Relaxed structures from a DFT study of Hf(OEt)4 adsorbed on hydroxylated monoclinic ZrO2(-111), with 4.5 bridging OH per nm²

They can include metastable forms and reference structures, such as a clean host or a free molecule. Learned potentials proposed many of the starting structures, and made any amorphous part.

A slab (C8H36HfO108Zr48), relaxed in r2SCAN+rVV10 with the first 60 atoms held:
201
Lattice="14.6517 0 0 -6.0015 12.1076 0 0 0 34" pbc="T T F"
H 1.131 1.659 5
H 8.457 1.659 5
H -1.87 7.713 5
H 5.456 7.713 5
H 4.787 4.628 5.131
H 12.113 4.628 5.131
H 1.786 10.682 5.131
H 9.112 10.682 5.131
O 1.123 2.537 5.399
O 8.449 2.537 5.399
O -1.877 8.591 5.399
O 5.449 8.591 5.399
O -1.787 4.908 5.664
O 5.539 4.908 5.664
O -4.788 10.962 5.664
O 2.538 10.962 5.664
O 6.414 1.026 6.315
O 13.74 1.026 6.315
O 3.413 7.08 6.315
O 10.739 7.08 6.315
O 4.381 2.537 6.561
O 11.707 2.537 6.561
Zr -0.782 3.188 6.647
Zr 6.544 3.188 6.647
O 0.921 4.54 6.63
O 8.247 4.54 6.63
O 1.38 8.591 6.561
O 8.706 8.591 6.561
Zr -3.783 9.241 6.647
Zr 3.543 9.241 6.647
O -2.079 10.593 6.63
O 5.247 10.593 6.63
Zr 4.558 0.379 7.045
Zr 11.884 0.379 7.045
Zr 1.557 6.433 7.045
Zr 8.883 6.433 7.045
Zr 2.424 2.998 7.1
Zr 9.75 2.998 7.1
Zr -0.577 9.052 7.1
Zr 6.749 9.052 7.1
O 2.529 0.853 7.176
O 9.855 0.853 7.176
O -0.472 6.906 7.176
O 6.854 6.906 7.176
Zr 0.635 0.092 7.404
Zr 7.96 0.092 7.404
Zr -2.366 6.146 7.404
Zr 4.96 6.146 7.404
O 3.163 4.921 7.742
O 10.489 4.921 7.742
O 0.162 10.975 7.742
O 7.488 10.975 7.742
O 0.56 2.258 8.026
O 7.886 2.258 8.026
O -2.441 8.312 8.026
O 4.885 8.312 8.026
O -1.381 4.368 8.24
O 5.945 4.368 8.24
O -4.381 10.422 8.24
O 2.944 10.422 8.24
O 4.793 0.671 8.99
O 12.131 0.689 8.975
O 1.809 6.736 8.982
O 9.136 6.743 8.991
O 2.865 2.828 9.317
O 10.181 2.846 9.316
O -0.138 8.903 9.319
O 7.192 8.889 9.32
O 0.375 0.148 9.545
O 7.69 0.15 9.542
O -2.632 6.209 9.545
O 4.698 6.204 9.547
Zr 2.826 4.987 9.841
Zr -0.172 11.05 9.844
Zr 7.146 11.047 9.835
Zr 10.14 5.017 9.874
O 0.901 4.301 9.994
O 8.215 4.31 10.007
O -2.103 10.358 10.046
O 5.223 10.363 9.999
Zr 0.937 2.155 10.173
Zr 8.262 2.165 10.161
Zr -1.086 4.765 10.245
Zr -2.055 8.207 10.176
Zr 5.275 8.215 10.166
Zr 6.231 4.765 10.266
Zr -4.089 10.809 10.273
Zr 3.239 10.822 10.255
O -1.044 2.616 10.421
O 6.27 2.614 10.416
O 3.282 8.675 10.419
O -4.039 8.677 10.455
Zr 4.346 1.929 10.585
Zr 11.667 1.939 10.559
Zr 1.358 7.986 10.573
Zr 8.689 7.957 10.605
O 2.482 0.699 10.905
O 9.801 0.724 10.877
O -0.5 6.769 10.851
O 6.815 6.776 10.892
O 4.3 4.079 11.109
O 11.643 4.084 11.093
O 1.315 10.142 11.108
O 8.632 10.138 11.086
O 5.38 0.193 11.444
O 12.668 0.209 11.408
O 2.378 6.238 11.433
O 9.696 6.242 11.479
O 1.263 2.584 12.192
O 8.559 2.563 12.189
O -1.765 8.571 12.212
O 5.558 8.609 12.186
O -0.702 4.66 12.375
O 6.593 4.652 12.387
O 3.616 10.723 12.394
O -3.728 10.71 12.52
O 4.011 2 12.691
O 11.33 2.02 12.671
O 1.019 8.053 12.67
O 8.379 8.07 12.716
Zr 2.214 0.772 13.039
Zr 9.533 0.78 13.023
Zr -0.759 6.785 12.996
Zr 6.538 6.836 13.029
O 0.287 0.073 13.143
O -2.696 6.085 13.17
O 7.653 0.018 13.274
Zr 12.898 0.54 13.343
Zr 4.754 3.929 13.329
Zr 12.07 3.95 13.29
O 4.653 6.073 13.259
Zr 1.79 9.967 13.309
Zr 8.978 10.045 13.27
Zr 5.626 0.515 13.377
Zr 2.629 6.539 13.369
Zr 9.958 6.548 13.518
O 7.022 10.5 13.69
O -1.083 2.421 13.801
O 6.256 2.394 13.802
Zr 0.63 3.746 13.775
Zr 7.951 3.749 13.77
O 10.114 4.391 13.838
O 3.259 8.437 13.782
Zr -2.191 9.824 13.808
Zr 4.969 9.806 13.784
O -0.19 10.457 13.819
O 2.807 4.384 13.877
O 0.782 5.878 14.101
O 8.065 5.874 14.075
O -4.185 8.62 14.091
O 5.058 11.997 14.138
O -2.234 11.977 14.155
O -1.292 7.978 14.677
O 6.022 8.114 14.736
O 1.615 2.021 14.769
O 8.956 2.035 14.762
O -1.306 4.449 15
O 6.047 4.393 15.036
O 3.069 10.428 15.03
H 2.374 2.3 15.292
H 9.714 2.312 15.287
H 6.792 8.318 15.312
H -1.336 5.332 15.386
H 6.035 5.276 15.425
O 9.347 10.547 15.351
H 3.066 11.313 15.413
H 14.5 0.299 15.517
H -0.84 8.111 15.512
O 10.42 6.699 15.733
O -2.672 9.841 15.93
H 11.087 4.808 16.139
C 8.575 11.476 16.098
Hf 10.124 8.701 16.201
H -2.677 10.752 16.238
H 7.575 11.06 16.257
H 8.562 4.938 16.496
O 8.163 8.487 16.574
C 10.599 5.632 16.665
H 5.695 9.361 17.234
H 1.571 0.145 17.251
C 9.295 5.163 17.274
C -5.415 11.808 17.419
H 11.28 5.972 17.454
H 6.882 7.165 17.481
C 7.398 8.111 17.7
H 9.462 4.262 17.87
H 8.866 5.927 17.921
H -0.018 0.424 17.971
H -5.301 10.917 18.044
O -3.998 8.565 18.066
C 6.378 9.172 18.066
H 6.871 10.109 18.331
H -2.012 8.837 18.495
H 8.066 7.931 18.553
H 5.782 8.846 18.921
C -2.961 8.619 19.006
H -2.858 7.636 19.483
H -3.288 10.666 19.605
C -3.235 9.675 20.06
H -4.185 9.476 20.559
H -2.443 9.685 20.811

A slab (C8H36HfO108Zr48), relaxed in r2SCAN+rVV10 with the first 60 atoms held:
201
Lattice="14.6517 0 0 -6.0015 12.1076 0 0 0 34" pbc="T T F"
H 1.131 1.659 5
H 8.457 1.659 5
H -1.87 7.713 5
H 5.456 7.713 5
H 4.787 4.628 5.131
H 12.113 4.628 5.131
H 1.786 10.682 5.131
H 9.112 10.682 5.131
O 1.123 2.537 5.399
O 8.449 2.537 5.399
O -1.877 8.591 5.399
O 5.449 8.591 5.399
O -1.787 4.908 5.664
O 5.539 4.908 5.664
O -4.788 10.962 5.664
O 2.538 10.962 5.664
O 6.414 1.026 6.315
O 13.74 1.026 6.315
O 3.413 7.08 6.315
O 10.739 7.08 6.315
O 4.381 2.537 6.561
O 11.707 2.537 6.561
Zr -0.782 3.188 6.647
Zr 6.544 3.188 6.647
O 0.921 4.54 6.63
O 8.247 4.54 6.63
O 1.38 8.591 6.561
O 8.706 8.591 6.561
Zr -3.783 9.241 6.647
Zr 3.543 9.241 6.647
O -2.079 10.593 6.63
O 5.247 10.593 6.63
Zr 4.558 0.379 7.045
Zr 11.884 0.379 7.045
Zr 1.557 6.433 7.045
Zr 8.883 6.433 7.045
Zr 2.424 2.998 7.1
Zr 9.75 2.998 7.1
Zr -0.577 9.052 7.1
Zr 6.749 9.052 7.1
O 2.529 0.853 7.176
O 9.855 0.853 7.176
O -0.472 6.906 7.176
O 6.854 6.906 7.176
Zr 0.635 0.092 7.404
Zr 7.96 0.092 7.404
Zr -2.366 6.146 7.404
Zr 4.96 6.146 7.404
O 3.163 4.921 7.742
O 10.489 4.921 7.742
O 0.162 10.975 7.742
O 7.488 10.975 7.742
O 0.56 2.258 8.026
O 7.886 2.258 8.026
O -2.441 8.312 8.026
O 4.885 8.312 8.026
O -1.381 4.368 8.24
O 5.945 4.368 8.24
O -4.381 10.422 8.24
O 2.944 10.422 8.24
O 4.787 0.67 8.987
O 12.125 0.679 8.982
O 1.803 6.734 8.982
O 9.135 6.748 8.994
O 2.854 2.821 9.316
O 10.184 2.847 9.319
O -0.139 8.903 9.314
O 7.198 8.889 9.324
O 0.375 0.142 9.546
O 7.691 0.151 9.541
O -2.634 6.207 9.545
O 4.701 6.206 9.546
Zr 2.82 4.99 9.841
Zr -0.177 11.049 9.841
Zr 7.156 11.041 9.844
Zr 10.138 5.017 9.876
O 0.903 4.299 10.02
O 8.214 4.308 10.009
O -2.108 10.362 10.049
O 5.231 10.367 10.018
Zr 0.932 2.152 10.172
Zr 8.264 2.162 10.158
Zr -2.049 8.202 10.162
Zr 5.276 8.216 10.162
Zr -1.09 4.768 10.255
Zr 6.228 4.759 10.258
Zr -4.099 10.797 10.284
Zr 3.239 10.822 10.251
O -1.049 2.625 10.403
O 6.266 2.61 10.407
O 3.281 8.678 10.41
O -4.037 8.672 10.453
Zr 4.339 1.93 10.58
Zr 11.674 1.942 10.568
Zr 1.356 7.987 10.575
Zr 8.696 7.96 10.618
O 2.466 0.685 10.927
O 9.81 0.721 10.877
O -0.502 6.767 10.858
O 6.824 6.771 10.893
O 4.287 4.079 11.094
O 11.639 4.089 11.105
O 1.317 10.144 11.102
O 8.63 10.133 11.122
O 5.377 0.202 11.429
O 12.743 0.232 11.421
O 2.384 6.247 11.431
O 9.702 6.244 11.482
O 1.206 2.527 12.207
O 8.559 2.56 12.181
O -1.737 8.591 12.173
O 5.541 8.582 12.181
O 6.552 4.634 12.37
O -0.728 4.665 12.39
O 3.62 10.723 12.39
O -3.772 10.694 12.552
O 4.003 2.013 12.68
O 11.33 2.012 12.672
O 1.025 8.057 12.668
O 8.401 8.053 12.753
Zr 9.544 0.782 13.023
Zr -0.774 6.81 13.022
Zr 6.51 6.809 13.005
Zr 2.194 0.772 13.059
O 7.663 0.034 13.251
Zr 4.735 3.929 13.324
Zr 12.067 3.943 13.312
O -2.7 6.086 13.266
O 4.636 6.075 13.275
Zr 1.788 9.975 13.308
Zr 5.632 0.532 13.356
Zr 12.915 0.512 13.363
Zr 2.607 6.544 13.372
Zr 8.992 9.973 13.38
Zr 9.935 6.528 13.53
O -5.686 12.106 13.479
O 6.999 10.454 13.621
O -1.088 2.407 13.796
O 6.251 2.4 13.804
Zr 0.609 3.748 13.791
Zr 7.934 3.731 13.756
O 2.783 4.388 13.85
O 10.102 4.38 13.842
O 3.258 8.441 13.788
Zr -2.15 9.835 13.761
Zr 4.953 9.802 13.767
O -0.178 10.498 13.763
O 8.023 5.829 14.006
O 0.767 5.875 14.1
O -4.042 8.544 14.125
O -2.228 12.008 14.12
O 5.076 11.991 14.144
O -1.2 8.087 14.641
O 8.955 2.029 14.761
O 1.658 2.07 14.784
O 6.013 8.102 14.752
O -1.296 4.406 15.029
O 6.007 4.391 15.035
O 3.063 10.447 15.017
H 2.433 2.414 15.241
H 6.812 8.387 15.213
H 9.709 2.324 15.283
H 5.976 5.275 15.421
H 3.057 11.329 15.406
H -1.341 5.263 15.471
H -1.534 7.808 15.536
O 8.948 9.858 15.554
O 9.854 6.673 15.771
O -2.737 10.101 15.869
H 7.278 11.014 15.882
H -2.861 11.05 15.971
H 0.652 0.364 16.189
H 8.596 5.112 16.188
Hf -4.084 8.538 16.285
H 10.976 4.285 16.366
C 8.155 10.656 16.434
C 9.377 5.692 16.692
O -2.38 7.614 16.902
C -5.712 11.826 16.991
C 10.484 4.795 17.197
H 7.788 10.017 17.244
H 8.894 6.208 17.529
H 14.305 0.319 17.646
H -0.473 7.945 17.592
H -4.862 11.473 17.581
H 11.239 5.375 17.726
H 10.07 4.045 17.876
C -1.511 8.047 17.935
O 9.86 8.8 18.06
H -1.669 9.114 18.143
H -1.503 6.179 19.016
H 7.517 7.91 19.022
C -1.727 7.232 19.195
C 9.311 9.072 19.316
H 8.806 10.048 19.294
H -2.765 7.312 19.523
C 8.335 7.993 19.741
H 8.838 7.026 19.801
H -1.08 7.589 20
H -4.527 9.152 20.049
H 7.91 8.223 20.72

A slab (C8H36HfO108Zr48), relaxed in r2SCAN+rVV10 with the first 60 atoms held:
201
Lattice="14.6517 0 0 -6.0015 12.1076 0 0 0 34" pbc="T T F"
H 1.131 1.659 5
H 8.457 1.659 5
H -1.87 7.713 5
H 5.456 7.713 5
H 4.787 4.628 5.131
H 12.113 4.628 5.131
H 1.786 10.682 5.131
H 9.112 10.682 5.131
O 1.123 2.537 5.399
O 8.449 2.537 5.399
O -1.877 8.591 5.399
O 5.449 8.591 5.399
O -1.787 4.908 5.664
O 5.539 4.908 5.664
O -4.788 10.962 5.664
O 2.538 10.962 5.664
O 6.414 1.026 6.315
O 13.74 1.026 6.315
O 3.413 7.08 6.315
O 10.739 7.08 6.315
O 4.381 2.537 6.561
O 11.707 2.537 6.561
Zr -0.782 3.188 6.647
Zr 6.544 3.188 6.647
O 0.921 4.54 6.63
O 8.247 4.54 6.63
O 1.38 8.591 6.561
O 8.706 8.591 6.561
Zr -3.783 9.241 6.647
Zr 3.543 9.241 6.647
O -2.079 10.593 6.63
O 5.247 10.593 6.63
Zr 4.558 0.379 7.045
Zr 11.884 0.379 7.045
Zr 1.557 6.433 7.045
Zr 8.883 6.433 7.045
Zr 2.424 2.998 7.1
Zr 9.75 2.998 7.1
Zr -0.577 9.052 7.1
Zr 6.749 9.052 7.1
O 2.529 0.853 7.176
O 9.855 0.853 7.176
O -0.472 6.906 7.176
O 6.854 6.906 7.176
Zr 0.635 0.092 7.404
Zr 7.96 0.092 7.404
Zr -2.366 6.146 7.404
Zr 4.96 6.146 7.404
O 3.163 4.921 7.742
O 10.489 4.921 7.742
O 0.162 10.975 7.742
O 7.488 10.975 7.742
O 0.56 2.258 8.026
O 7.886 2.258 8.026
O -2.441 8.312 8.026
O 4.885 8.312 8.026
O -1.381 4.368 8.24
O 5.945 4.368 8.24
O -4.381 10.422 8.24
O 2.944 10.422 8.24
O 4.803 0.68 8.982
O 12.137 0.692 8.996
O 1.785 6.723 8.985
O 9.125 6.733 8.983
O 2.861 2.848 9.314
O 10.2 2.835 9.323
O -0.149 8.875 9.315
O 7.185 8.902 9.321
O 0.368 0.154 9.546
O 7.702 0.153 9.546
O -2.627 6.195 9.548
O 4.691 6.205 9.539
Zr 2.825 4.994 9.837
Zr 10.154 4.987 9.843
Zr -0.181 11.044 9.841
Zr 7.139 11.071 9.879
O 8.231 4.313 10.013
O -2.098 10.352 10.022
O 5.215 10.364 10.009
O 0.892 4.308 10.052
Zr 0.952 2.15 10.166
Zr 8.277 2.162 10.162
Zr -2.069 8.205 10.173
Zr 5.263 8.217 10.156
Zr -1.099 4.743 10.285
Zr 6.239 4.768 10.251
Zr -4.09 10.823 10.256
Zr 3.227 10.813 10.257
O 6.283 2.623 10.411
O -4.05 8.679 10.404
O 3.265 8.666 10.405
O -1.038 2.619 10.454
Zr 4.357 1.932 10.574
Zr 11.697 1.901 10.617
Zr 1.337 7.986 10.577
Zr 8.674 7.996 10.569
O 2.497 0.716 10.861
O 9.825 0.718 10.894
O -0.535 6.738 10.927
O 6.809 6.775 10.875
O 4.318 4.089 11.099
O 11.623 4.075 11.126
O 1.286 10.134 11.09
O 8.64 10.145 11.109
O 5.384 0.193 11.431
O 2.385 6.262 11.415
O 9.74 6.282 11.425
O 12.709 0.189 11.49
O 1.26 2.537 12.184
O 8.55 2.536 12.18
O -1.798 8.578 12.209
O 5.561 8.618 12.178
O 6.624 4.667 12.389
O -3.727 10.725 12.393
O 3.546 10.687 12.369
O -0.783 4.636 12.544
O 4.028 2.002 12.668
O 1.001 8.072 12.672
O 8.328 8.069 12.671
O 11.407 1.994 12.755
Zr 2.228 0.762 13.027
Zr 9.509 0.754 13.006
Zr 6.543 6.836 13.019
Zr -0.81 6.823 13.064
O 4.666 6.084 13.246
O 0.306 0.035 13.288
O 7.636 0.023 13.278
Zr 4.79 3.918 13.304
Zr 2.638 6.584 13.339
Zr 1.729 9.979 13.32
Zr 9.07 9.997 13.315
Zr 5.606 0.491 13.373
Zr 11.987 3.914 13.365
Zr 9.91 6.566 13.367
Zr 12.938 0.475 13.543
O -2.687 6.043 13.485
O 9.991 4.417 13.661
O 6.262 2.385 13.791
Zr 0.836 3.794 13.769
Zr 7.953 3.751 13.77
O 2.826 4.439 13.759
O -4.09 8.46 13.792
O 3.252 8.452 13.796
Zr -2.388 9.799 13.793
Zr 4.928 9.782 13.752
O -0.223 10.443 13.845
O 7.108 10.437 13.849
O 5.02 11.875 14.005
O -1.021 2.512 14.136
O 0.789 5.946 14.071
O 8.067 5.944 14.146
O -2.236 11.933 14.11
O 1.821 2.038 14.662
O 9.03 2.055 14.748
O -1.35 8.115 14.785
O 5.952 8.083 14.758
O 6.054 4.393 15.02
O -4.277 10.448 15.031
O 2.99 10.432 15.035
H 9.856 2.364 15.149
H -0.584 8.438 15.271
H 6.716 8.374 15.266
H 6.047 5.277 15.403
H -4.283 11.325 15.432
H 2.948 11.309 15.432
O 11.836 3.59 15.501
H 1.538 1.791 15.571
O 12.825 0.621 15.775
O 0.22 4.044 15.851
H 11.224 4.122 16.015
H 6.113 10.842 16.132
H 2.839 4.724 16.231
Hf -1.077 2.485 16.295
H 10.277 0.471 16.483
H 0.651 5.933 16.512
C 6.262 11.781 16.677
H 2.955 0.364 16.922
C 0.777 4.902 16.857
O 0.554 1.544 16.995
C 2.232 4.588 17.128
C 10.96 0.16 17.274
H -5.396 11.611 17.273
H 2.342 3.554 17.456
H 6.989 11.571 17.469
C 0.954 0.43 17.753
H 0.188 4.772 17.771
H -2.478 5.547 17.756
H 4.485 11.469 17.849
C 2.465 0.388 17.9
H 11.133 1.008 17.938
H 2.613 5.248 17.91
O 12.787 2.942 18.02
H 10.794 3.45 18.085
H 2.823 1.271 18.433
H -3.229 11.607 18.455
C 11.732 3.62 18.64
H 0.484 0.474 18.745
C 12.008 5.109 18.744
H 11.17 5.627 19.215
H -1.749 5.288 19.343
H 11.576 3.198 19.641

A slab (C8H36HfO108Zr48), relaxed in r2SCAN+rVV10 with the first 60 atoms held:
201
Lattice="14.6517 0 0 -6.0015 12.1076 0 0 0 34" pbc="T T F"
H 1.131 1.659 5
H 8.457 1.659 5
H -1.87 7.713 5
H 5.456 7.713 5
H 4.787 4.628 5.131
H 12.113 4.628 5.131
H 1.786 10.682 5.131
H 9.112 10.682 5.131
O 1.123 2.537 5.399
O 8.449 2.537 5.399
O -1.877 8.591 5.399
O 5.449 8.591 5.399
O -1.787 4.908 5.664
O 5.539 4.908 5.664
O -4.788 10.962 5.664
O 2.538 10.962 5.664
O 6.414 1.026 6.315
O 13.74 1.026 6.315
O 3.413 7.08 6.315
O 10.739 7.08 6.315
O 4.381 2.537 6.561
O 11.707 2.537 6.561
Zr -0.782 3.188 6.647
Zr 6.544 3.188 6.647
O 0.921 4.54 6.63
O 8.247 4.54 6.63
O 1.38 8.591 6.561
O 8.706 8.591 6.561
Zr -3.783 9.241 6.647
Zr 3.543 9.241 6.647
O -2.079 10.593 6.63
O 5.247 10.593 6.63
Zr 4.558 0.379 7.045
Zr 11.884 0.379 7.045
Zr 1.557 6.433 7.045
Zr 8.883 6.433 7.045
Zr 2.424 2.998 7.1
Zr 9.75 2.998 7.1
Zr -0.577 9.052 7.1
Zr 6.749 9.052 7.1
O 2.529 0.853 7.176
O 9.855 0.853 7.176
O -0.472 6.906 7.176
O 6.854 6.906 7.176
Zr 0.635 0.092 7.404
Zr 7.96 0.092 7.404
Zr -2.366 6.146 7.404
Zr 4.96 6.146 7.404
O 3.163 4.921 7.742
O 10.489 4.921 7.742
O 0.162 10.975 7.742
O 7.488 10.975 7.742
O 0.56 2.258 8.026
O 7.886 2.258 8.026
O -2.441 8.312 8.026
O 4.885 8.312 8.026
O -1.381 4.368 8.24
O 5.945 4.368 8.24
O -4.381 10.422 8.24
O 2.944 10.422 8.24
O 4.801 0.679 8.984
O 12.113 0.67 8.985
O 1.811 6.75 8.993
O 9.131 6.736 8.982
O 2.859 2.846 9.319
O 10.179 2.821 9.315
O -0.127 8.89 9.323
O 7.187 8.902 9.313
O 7.7 0.141 9.548
O 0.367 0.15 9.541
O -2.623 6.208 9.546
O 4.693 6.208 9.545
Zr 10.146 4.991 9.841
Zr -0.171 11.041 9.845
Zr 7.15 11.048 9.838
Zr 2.813 5.016 9.875
O 0.889 4.309 10.005
O 8.228 4.299 10.018
O -2.096 10.367 10.014
O 5.216 10.363 10.047
Zr 0.939 2.163 10.156
Zr 8.259 2.152 10.172
Zr -2.049 8.217 10.164
Zr 5.278 8.204 10.164
Zr -1.097 4.761 10.257
Zr 6.236 4.768 10.254
Zr -4.087 10.821 10.253
Zr 3.226 10.798 10.286
O -1.059 2.612 10.406
O 6.278 2.624 10.405
O -4.043 8.677 10.414
O 3.289 8.672 10.458
Zr 4.35 1.942 10.569
Zr 11.665 1.932 10.577
Zr 1.37 7.958 10.616
Zr 8.682 7.987 10.575
O 2.486 0.721 10.875
O 9.792 0.686 10.927
O -0.502 6.774 10.895
O 6.825 6.767 10.857
O 4.314 4.09 11.101
O 11.614 4.082 11.089
O 1.297 10.13 11.129
O 8.642 10.142 11.104
O 5.416 0.226 11.429
O 12.71 0.204 11.42
O 9.709 6.246 11.431
O 2.37 6.242 11.48
O 8.533 2.532 12.207
O 1.236 2.564 12.177
O -1.77 8.596 12.183
O 5.605 8.601 12.175
O -0.775 4.633 12.368
O 6.599 4.666 12.39
O -3.7 10.72 12.392
O 3.543 10.692 12.543
O 4.008 2.016 12.672
O 11.331 2.021 12.672
O 8.356 8.055 12.67
O 1.084 8.052 12.759
Zr 2.221 0.782 13.017
Zr -0.814 6.809 13.009
Zr 6.557 6.808 13.021
Zr 9.522 0.772 13.062
O 0.344 0.03 13.241
Zr 12.969 0.532 13.344
Zr 4.74 3.948 13.313
Zr 12.058 3.928 13.319
O -2.689 6.079 13.267
O 4.626 6.096 13.25
Zr 9.116 9.972 13.312
Zr 5.59 0.516 13.372
Zr 9.934 6.545 13.373
Zr 1.666 9.971 13.379
Zr 2.611 6.532 13.527
O 1.643 12.102 13.486
O -0.325 10.471 13.683
O -1.072 2.399 13.802
O 6.24 2.413 13.806
Zr 0.604 3.731 13.751
Zr 7.934 3.745 13.79
O 2.779 4.387 13.831
O -4.063 8.439 13.796
Zr -2.369 9.805 13.773
Zr 5.167 9.845 13.758
O 7.16 10.498 13.801
O 10.111 4.391 13.853
O 0.694 5.822 14.009
O 8.094 5.873 14.103
O 3.314 8.568 14.127
O -2.255 11.999 14.144
O 5.116 12.001 14.065
O 6.143 8.079 14.647
O 1.631 2.03 14.756
O 8.988 2.075 14.783
O -1.301 8.1 14.753
O -1.334 4.387 15.033
O 6.005 4.421 15.031
O -4.262 10.449 15.023
H 9.765 2.443 15.217
H -0.483 8.395 15.176
H 2.395 2.316 15.268
H -1.375 5.268 15.421
H -4.266 11.335 15.402
H 5.944 5.284 15.459
H 5.868 7.799 15.548
O 1.572 9.674 15.53
O 2.524 6.664 15.742
O 4.58 10.08 15.84
H 1.951 4.735 16.108
H 0.976 10.202 16.066
Hf 3.289 8.508 16.286
H 6.205 11.233 16.346
H 10.106 0.495 16.535
C 2.115 5.665 16.664
H 0.078 6.338 16.689
C 5.297 10.839 16.814
O 4.898 7.51 16.96
H 7.446 6.66 17.088
H 2.941 5.476 17.361
C 0.859 6.075 17.404
C 4.437 11.96 17.35
H 7.393 8.375 17.503
H 5.61 10.164 17.62
H 3.554 11.557 17.85
C 7.136 7.374 17.856
H 0.496 5.255 18.028
H 1.051 6.938 18.043
O 2.616 8.958 18.047
H 10.998 0.451 18.073
C 5.646 7.26 18.126
H 5.416 6.25 18.492
H 1.461 10.57 18.575
H 7.709 7.17 18.763
H 5.346 7.963 18.916
C 1.796 9.602 18.977
H 0.894 8.999 19.15
H 3.421 10.429 20.127
C 2.531 9.817 20.287
H 2.845 8.859 20.703
H 1.889 10.32 21.013

A slab (H16O104Zr48), relaxed in r2SCAN+rVV10 with the first 60 atoms held:
168
Lattice="14.6517 0 0 -6.0015 12.1076 0 0 0 27" pbc="T T F"
H 1.131 1.659 5
H 8.457 1.659 5
H -1.87 7.713 5
H 5.456 7.713 5
H 4.787 4.628 5.131
H 12.113 4.628 5.131
H 1.786 10.682 5.131
H 9.112 10.682 5.131
O 1.123 2.537 5.399
O 8.449 2.537 5.399
O -1.877 8.591 5.399
O 5.449 8.591 5.399
O -1.787 4.908 5.664
O 5.539 4.908 5.664
O -4.788 10.962 5.664
O 2.538 10.962 5.664
O 6.414 1.026 6.315
O 13.74 1.026 6.315
O 3.413 7.08 6.315
O 10.739 7.08 6.315
O 4.381 2.537 6.561
O 11.707 2.537 6.561
Zr -0.782 3.188 6.647
Zr 6.544 3.188 6.647
O 0.921 4.54 6.63
O 8.247 4.54 6.63
O 1.38 8.591 6.561
O 8.706 8.591 6.561
Zr -3.783 9.241 6.647
Zr 3.543 9.241 6.647
O -2.079 10.593 6.63
O 5.247 10.593 6.63
Zr 4.558 0.379 7.045
Zr 11.884 0.379 7.045
Zr 1.557 6.433 7.045
Zr 8.883 6.433 7.045
Zr 2.424 2.998 7.1
Zr 9.75 2.998 7.1
Zr -0.577 9.052 7.1
Zr 6.749 9.052 7.1
O 2.529 0.853 7.176
O 9.855 0.853 7.176
O -0.472 6.906 7.176
O 6.854 6.906 7.176
Zr 0.635 0.092 7.404
Zr 7.96 0.092 7.404
Zr -2.366 6.146 7.404
Zr 4.96 6.146 7.404
O 3.163 4.921 7.742
O 10.489 4.921 7.742
O 0.162 10.975 7.742
O 7.488 10.975 7.742
O 0.56 2.258 8.026
O 7.886 2.258 8.026
O -2.441 8.312 8.026
O 4.885 8.312 8.026
O -1.381 4.368 8.24
O 5.945 4.368 8.24
O -4.381 10.422 8.24
O 2.944 10.422 8.24
O 4.789 0.672 8.987
O 12.121 0.677 8.994
O 1.802 6.731 8.982
O 9.136 6.726 8.982
O 2.86 2.833 9.32
O 10.196 2.839 9.321
O -0.144 8.901 9.323
O 7.189 8.904 9.31
O 0.374 0.146 9.546
O 7.694 0.152 9.545
O 4.686 6.203 9.539
O -2.639 6.203 9.551
Zr 2.824 4.992 9.842
Zr -0.171 11.051 9.845
Zr 7.133 11.063 9.834
Zr 10.155 4.988 9.854
O 0.899 4.298 10.019
O 8.225 4.308 10.003
O -2.101 10.358 10.049
O 5.223 10.366 10.016
Zr 0.937 2.157 10.173
Zr 8.266 2.165 10.173
Zr -2.055 8.204 10.198
Zr 5.257 8.214 10.166
Zr -1.09 4.763 10.26
Zr 6.232 4.763 10.255
Zr -4.071 10.82 10.27
Zr 3.23 10.821 10.263
O -1.053 2.616 10.411
O 6.277 2.616 10.417
O -4.058 8.683 10.447
O 3.276 8.674 10.415
Zr 8.668 7.962 10.542
Zr 4.346 1.931 10.586
Zr 11.675 1.935 10.599
Zr 1.346 7.981 10.578
O 2.473 0.71 10.91
O 9.809 0.72 10.889
O -0.5 6.757 10.856
O 6.8 6.77 10.854
O 4.312 4.084 11.101
O 11.628 4.08 11.115
O 1.311 10.141 11.105
O 8.628 10.147 11.099
O 5.38 0.207 11.43
O 2.377 6.241 11.429
O 12.744 0.204 11.461
O 9.703 6.251 11.452
O 1.202 2.535 12.209
O 8.571 2.574 12.195
O -1.79 8.533 12.213
O 5.554 8.605 12.187
O -0.745 4.663 12.396
O 6.624 4.674 12.386
O 3.609 10.715 12.396
O -3.758 10.737 12.497
O 8.306 8.043 12.619
O 4.005 2.016 12.68
O 11.326 2.011 12.695
O 1.014 8.049 12.668
Zr 9.536 0.775 13.032
Zr -0.781 6.801 13.02
Zr 6.529 6.814 13.007
Zr 2.201 0.773 13.067
O 7.651 0.031 13.249
O 4.642 6.072 13.219
Zr 8.995 9.957 13.177
Zr 4.754 3.933 13.319
Zr 12.05 3.947 13.334
O -2.722 6.086 13.258
Zr 1.754 9.977 13.318
Zr 5.615 0.518 13.368
Zr 12.936 0.495 13.413
Zr 2.615 6.537 13.37
Zr 9.933 6.615 13.398
O -5.675 12.081 13.474
O -1.094 2.397 13.813
O 6.258 2.408 13.79
Zr 0.613 3.739 13.797
Zr 7.964 3.767 13.782
O 3.249 8.437 13.791
Zr 4.941 9.788 13.785
O 7.073 10.415 13.824
O -0.205 10.483 13.778
O 2.808 4.387 13.858
O 10.094 4.423 13.874
Zr -2.253 9.823 13.891
O 10.376 8.611 13.983
O 0.774 5.864 14.097
O 8.091 5.938 14.108
O -2.249 12.01 14.132
O 5.081 11.96 14.127
O -1.264 8.006 14.671
O 8.959 2.032 14.761
O 1.634 2.065 14.781
O 5.949 8.05 14.752
O -1.292 4.414 15.026
O 6.064 4.421 15.013
O 3.046 10.443 15.02
H 2.386 2.346 15.311
H 9.703 2.299 15.312
H 6.7 8.306 15.298
H -1.294 5.291 15.426
H 6.049 5.294 15.422
H 3.032 11.317 15.426
H -1.195 8.072 15.626
O -2.581 9.913 15.873
H -2.57 10.804 16.231
